Relaxed structures from a DFT study of the recoil ejection of Mo from the surface of Mo(110), with half a layer of O in threefold hollows (2×1)

They can include metastable forms, forms that only their symmetry keeps from distorting, and reference structures, such as a clean host or a free molecule. Many lattices were held, and may come from another functional. Learned potentials proposed many of the starting structures, and made any amorphous part.

A slab (64 Mo and 8 O atoms), relaxed in r2SCAN with the first 32 atoms held:
72
Lattice="10.8912 0 0 -3.6304 10.2683 0 0 0 21.8" pbc="T T F"
Mo 0.908 1.284 2
Mo 3.63 1.284 2
Mo 6.353 1.284 2
Mo 9.076 1.284 2
Mo 0 3.851 2
Mo 2.723 3.851 2
Mo 5.446 3.851 2
Mo 8.168 3.851 2
Mo -0.908 6.418 2
Mo 1.815 6.418 2
Mo 4.538 6.418 2
Mo 7.261 6.418 2
Mo -1.815 8.985 2
Mo 0.908 8.985 2
Mo 3.63 8.985 2
Mo 6.353 8.985 2
Mo 0 0 4.223
Mo 2.723 0 4.223
Mo 5.446 0 4.223
Mo 8.168 0 4.223
Mo -0.908 2.567 4.223
Mo 1.815 2.567 4.223
Mo 4.538 2.567 4.223
Mo 7.261 2.567 4.223
Mo -1.815 5.134 4.223
Mo 0.908 5.134 4.223
Mo 3.63 5.134 4.223
Mo 6.353 5.134 4.223
Mo -2.723 7.701 4.223
Mo 0 7.701 4.223
Mo 2.723 7.701 4.223
Mo 5.446 7.701 4.223
Mo 3.611 1.304 6.433
Mo 9.057 1.304 6.433
Mo 2.706 3.873 6.431
Mo 8.151 3.873 6.431
Mo 1.796 6.438 6.433
Mo 7.242 6.438 6.433
Mo 0.89 9.007 6.431
Mo 6.336 9.007 6.431
Mo 0.906 1.294 6.492
Mo 6.351 1.294 6.492
Mo -0.004 3.86 6.492
Mo 5.442 3.86 6.492
Mo -0.91 6.428 6.492
Mo 4.536 6.428 6.492
Mo -1.819 8.994 6.492
Mo 3.627 8.994 6.492
Mo 5.323 0.081 8.633
Mo 10.769 0.081 8.634
Mo 4.415 2.649 8.634
Mo 9.861 2.649 8.634
Mo 3.508 5.215 8.633
Mo 8.954 5.215 8.634
Mo 2.6 7.783 8.634
Mo 8.046 7.784 8.634
Mo 1.855 2.527 8.714
Mo 7.3 2.527 8.714
Mo 0.947 5.093 8.713
Mo 6.392 5.093 8.713
Mo 0.04 7.661 8.714
Mo 5.485 7.661 8.714
Mo -0.868 10.228 8.713
Mo 4.577 10.227 8.713
O 1.296 0.914 9.83
O 6.742 0.914 9.83
O 0.389 3.48 9.831
O 5.834 3.48 9.831
O -0.519 6.048 9.83
O 4.927 6.048 9.83
O -1.426 8.615 9.83
O 4.019 8.615 9.831
